Relaxed crystal structures

Sn2TaO6 (P-31c), relaxed in r2SCAN+rVV10:
{"group": "P-31c", "cell": {"a": 5.307, "c": 9.243}, "sites": [["Sn", "2b", 0, 0, 0], ["Sn", "2c", "1/3", "2/3", 0.25], ["Ta", "2d", "2/3", "1/3", 0.25], ["O", "12i", 0.0096, 0.3581, 0.6326]]}

Sn2TaO6 (C2/c), relaxed in r2SCAN+rVV10:
{"group": "C2/c", "cell": {"a": 32.987, "b": 4.826, "c": 5.625, "beta": 89.87}, "sites": [["Sn", "4e", 0, 0.2307, 0.25], ["Sn", "8f", 0.1699, 0.2532, 0.3191], ["Sn", "4c", 0.25, 0.25, 0], ["Ta", "8f", 0.0882, 0.2468, 0.6529], ["O", "8f", 0.0381, 0.0748, 0.5842], ["O", "8f", 0.0742, 0.4631, 0.9136], ["O", "8f", 0.1141, 0.0531, 0.3397], ["O", "8f", 0.1459, 0.426, 0.6215], ["O", "8f", 0.1935, 0.0653, 0.0204], ["O", "8f", 0.2263, 0.4359, 0.2985]]}

Sn2TaO6 (Cmmm), relaxed in r2SCAN+rVV10:
{"group": "Cmmm", "cell": {"a": 6.762, "b": 6.817, "c": 9.758}, "sites": [["Sn", "2a", 0, 0, 0], ["Sn", "2c", 0.5, 0, 0.5], ["Sn", "4k", 0, 0, 0.3314], ["Ta", "4l", 0, 0.5, 0.1641], ["O", "4g", 0.3092, 0, 0], ["O", "4j", 0, 0.1815, 0.5], ["O", "8n", 0, 0.2003, 0.1605], ["O", "8o", 0.3007, 0, 0.3012]]}

Sn2TaO6 (P2/c), relaxed in r2SCAN+rVV10:
{"group": "P2/c", "cell": {"a": 14.966, "b": 5.71, "c": 5.23, "beta": 87.87}, "sites": [["Sn", "2e", 0, 0.2009, 0.25], ["Ta", "4g", 0.1784, 0.6753, 0.2854], ["Sn", "4g", 0.3423, 0.1672, 0.2657], ["Sn", "2f", 0.5, 0.6674, 0.25], ["O", "4g", 0.1172, 0.4194, 0.4868], ["O", "4g", 0.0947, 0.8948, 0.3881], ["O", "4g", 0.2552, 0.3803, 0.0999], ["O", "4g", 0.2698, 0.8806, 0.1102], ["O", "4g", 0.4153, 0.8969, 0.4306], ["O", "4g", 0.4269, 0.3953, 0.4302]]}

Sn2TaO6 (P21/c), relaxed in r2SCAN+rVV10:
{"group": "P2_1/c", "cell": {"a": 33.034, "b": 4.818, "c": 5.623, "beta": 89.87}, "sites": [["Sn", "4e", 0.1299, 0.9814, 0.228], ["Sn", "4e", 0.2996, 0.0035, 0.2966], ["Sn", "4e", 0.3797, -0.0006, 0.9776], ["Sn", "4e", 0.4599, 0.0003, 0.6593], ["Ta", "4e", 0.0416, 0.9943, 0.8292], ["Ta", "4e", 0.2179, 0.9965, 0.63], ["O", "4e", 0.0161, 0.8103, 0.1444], ["O", "4e", 0.0553, 0.21, 0.565], ["O", "4e", 0.0921, 0.8286, 0.8914], ["O", "4e", 0.168, 0.8236, 0.5615], ["O", "4e", 0.2039, 0.2138, 0.8903], ["O", "4e", 0.244, 0.8028, 0.3171], ["O", "4e", 0.2756, 0.1766, 0.5985], ["O", "4e", 0.3233, 0.8142, -0.0015], ["O", "4e", 0.3559, 0.1872, 0.2751], ["O", "4e", 0.4038, 0.8123, 0.6807], ["O", "4e", 0.4358, 0.1879, 0.9559], ["O", "4e", 0.484, 0.8116, 0.3628]]}

Sn2TaO6 (Pnna), relaxed in r2SCAN+rVV10:
{"group": "Pnna", "cell": {"a": 5.651, "b": 33.027, "c": 4.793}, "sites": [["Sn", "4c", 0.25, 0, 0.2326], ["Sn", "4d", 0.5042, 0.25, 0.25], ["Sn", "8e", 0.179, 0.1704, 0.2561], ["Ta", "8e", 0.1486, 0.5883, 0.7465], ["O", "8e", 0.0383, 0.6955, 0.4556], ["O", "8e", 0.0817, 0.5385, 0.5702], ["O", "8e", 0.0974, 0.0737, 0.5294], ["O", "8e", 0.1134, 0.645, 0.9373], ["O", "8e", 0.1585, 0.1152, 0.0458], ["O", "8e", 0.2275, 0.2239, 0.4748]]}

Sn2TaO6 (P-3), relaxed in r2SCAN+rVV10:
{"group": "P-3", "cell": {"a": 5.316, "c": 9.488}, "sites": [["Sn", "1a", 0, 0, 0], ["Sn", "1b", 0, 0, 0.5], ["Sn", "2d", "1/3", "2/3", 0.2207], ["Ta", "2d", "1/3", "2/3", 0.7516], ["O", "6g", 0.0024, 0.3828, 0.6524], ["O", "6g", 0.0132, 0.6765, 0.8802]]}

Sn2TaO6 (C2), relaxed in r2SCAN+rVV10:
{"group": "C2", "cell": {"a": 33.308, "b": 4.817, "c": 5.622, "beta": 89.38}, "sites": [["Sn", "2a", 0, 0.231, 0], ["Sn", "2b", 0, 0.7693, 0.5], ["Ta", "4c", 0.0866, 0.2645, 0.3836], ["Sn", "4c", 0.1708, 0.2509, 0.0674], ["Sn", "4c", 0.0881, 0.7715, 0.888], ["Ta", "4c", 0.1684, 0.7479, 0.5674], ["Sn", "4c", 0.2498, 0.2518, 0.7484], ["O", "4c", 0.0391, 0.0753, 0.3305], ["O", "4c", 0.0783, 0.4498, 0.6682], ["O", "4c", 0.1164, 0.0674, 0.0879], ["O", "4c", 0.1496, 0.4453, 0.3688], ["O", "4c", 0.1946, 0.0598, 0.7665], ["O", "4c", 0.2271, 0.431, 0.0538], ["O", "4c", 0.0357, 0.9362, 0.8182], ["O", "4c", 0.0753, 0.5544, 0.1777], ["O", "4c", 0.1189, 0.9519, 0.5719], ["O", "4c", 0.1513, 0.5791, 0.8616], ["O", "4c", 0.1944, 0.9382, 0.2797], ["O", "4c", 0.2254, 0.5717, 0.5531]]}

CaSn3Ta2O12 (P2/c), relaxed in r2SCAN+rVV10:
{"group": "P2/c", "cell": {"a": 14.603, "b": 5.726, "c": 5.208, "beta": 88.19}, "sites": [["Ca", "2e", 0, 0.2094, 0.25], ["Ta", "4g", 0.1705, 0.6772, 0.285], ["Sn", "4g", 0.3384, 0.1671, 0.2637], ["Sn", "2f", 0.5, 0.6675, 0.25], ["O", "4g", 0.1034, 0.4238, 0.4895], ["O", "4g", 0.0914, 0.898, 0.3976], ["O", "4g", 0.2489, 0.3804, 0.0979], ["O", "4g", 0.2647, 0.8787, 0.1076], ["O", "4g", 0.4133, 0.8969, 0.4298], ["O", "4g", 0.4251, 0.3955, 0.4287]]}

CaSn3Ta2O12 (C2/c), relaxed in r2SCAN+rVV10:
{"group": "C2/c", "cell": {"a": 32.305, "b": 4.817, "c": 5.664, "beta": 90.52}, "sites": [["Ca", "4e", 0, 0.25, 0.25], ["Sn", "8f", 0.1682, 0.2518, 0.311], ["Sn", "4c", 0.25, 0.25, 0], ["Ta", "8f", 0.0849, 0.2484, 0.6486], ["O", "8f", 0.0376, 0.0672, 0.5695], ["O", "8f", 0.0644, 0.4759, 0.8919], ["O", "8f", 0.1126, 0.042, 0.3391], ["O", "8f", 0.1422, 0.4456, 0.5975], ["O", "8f", 0.1933, 0.0548, 0.0222], ["O", "8f", 0.2249, 0.4452, 0.2892]]}
